Relaxed structures: Zn0.3125Cd0.6875Se/MgSe0.75Te0.25 on InP(001)

Each layer is strained to the substrate's lattice, and an alloy is one quasirandom cell.

A superlattice of the two layers (Cd15Mg24Se42Te6Zn9), relaxed in r2SCAN:
96
Lattice="8.3226 0 0 0 8.3226 0 0 0 37.0627" pbc="T T T"
Zn 8.304 0.028 0.646
Zn 8.285 4.133 0.602
Zn 4.173 0.095 0.719
Cd 4.203 4.053 0.671
Se 2.06 0.031 1.993
Se 1.951 4.152 2.036
Se 6.256 0.112 2.091
Se 6.372 4.051 2.172
Cd 2.042 2.079 3.646
Zn 6.278 2.058 3.621
Cd 2.06 6.265 3.597
Cd 6.254 6.265 3.642
Se 4.268 2.086 5.077
Se 8.207 2.071 5.148
Se 4.132 6.239 5.226
Se 0.022 6.238 5.26
Cd 0.016 0.033 6.81
Cd 4.134 0.054 6.781
Cd 0.018 4.115 6.823
Cd 4.137 4.11 6.794
Se 6.235 0.004 8.367
Se 6.232 4.163 8.393
Se 2.072 0.116 8.464
Se 2.083 4.036 8.494
Zn 2.055 2.057 9.984
Cd 6.269 2.072 9.985
Cd 2.054 6.252 9.974
Cd 6.271 6.258 9.977
Se 4.056 1.979 11.42
Se 0.104 2.089 11.52
Se 8.312 6.237 11.649
Se 4.173 6.346 11.551
Zn 4.178 0.042 12.93
Zn 8.317 0.041 12.934
Zn 0.011 4.127 12.956
Cd 4.168 4.119 12.959
Se 2.089 0.012 14.246
Se 6.245 0.127 14.324
Se 6.359 4.045 14.441
Se 1.975 4.168 14.408
Cd 2.088 2.027 15.931
Zn 6.269 2.054 15.892
Cd 2.064 6.316 15.927
Cd 6.267 6.281 15.872
Se 4.292 2.047 17.398
Se 8.218 2.026 17.406
Se 4.176 6.283 17.507
Se 8.315 6.292 17.55
Mg 0.068 4.115 18.87
Mg 4.105 4.138 18.886
Mg 4.209 0.03 19.022
Mg 8.288 0.049 19.033
Se 2.082 0.05 20.483
Se 2.075 4.11 20.455
Se 6.255 0.043 20.596
Te 6.259 4.128 20.574
Mg 1.982 6.235 21.909
Mg 2.083 2.085 22.06
Mg 6.358 6.35 22.149
Mg 6.245 1.983 22.278
Se 0.076 2.07 23.682
Se 4.092 2.07 23.68
Se 0.088 6.255 23.659
Te 4.09 6.251 23.661
Mg 0.119 4.167 25.182
Mg 0.134 8.318 25.199
Mg 4.038 0.104 25.308
Mg 4.047 4.056 25.294
Se 2.055 0.012 26.892
Te 6.272 0.008 26.881
Se 2.054 4.15 26.887
Te 6.27 4.155 26.88
Mg 2.069 2.073 28.411
Mg 2.083 6.25 28.393
Mg 6.235 6.241 28.647
Mg 6.238 2.084 28.658
Se 0.072 2.067 30.02
Se 4.078 2.057 30.043
Se 0.076 6.257 30.021
Se 4.08 6.263 30.039
Mg 0.034 0.011 31.542
Mg 0.136 4.153 31.485
Mg 4.013 4.163 31.514
Mg 4.115 8.318 31.605
Se 6.27 0.022 33.035
Se 2.037 0.006 33.129
Te 6.252 4.135 33.092
Se 2.057 4.14 33.17
Mg 1.935 6.251 34.632
Mg 6.392 6.371 34.644
Mg 6.259 1.943 34.739
Mg 2.042 2.052 34.693
Se 4.144 1.943 36.167
Te 4.17 6.351 36.204
Se 8.317 2.06 36.272
Se 8.312 6.261 36.329
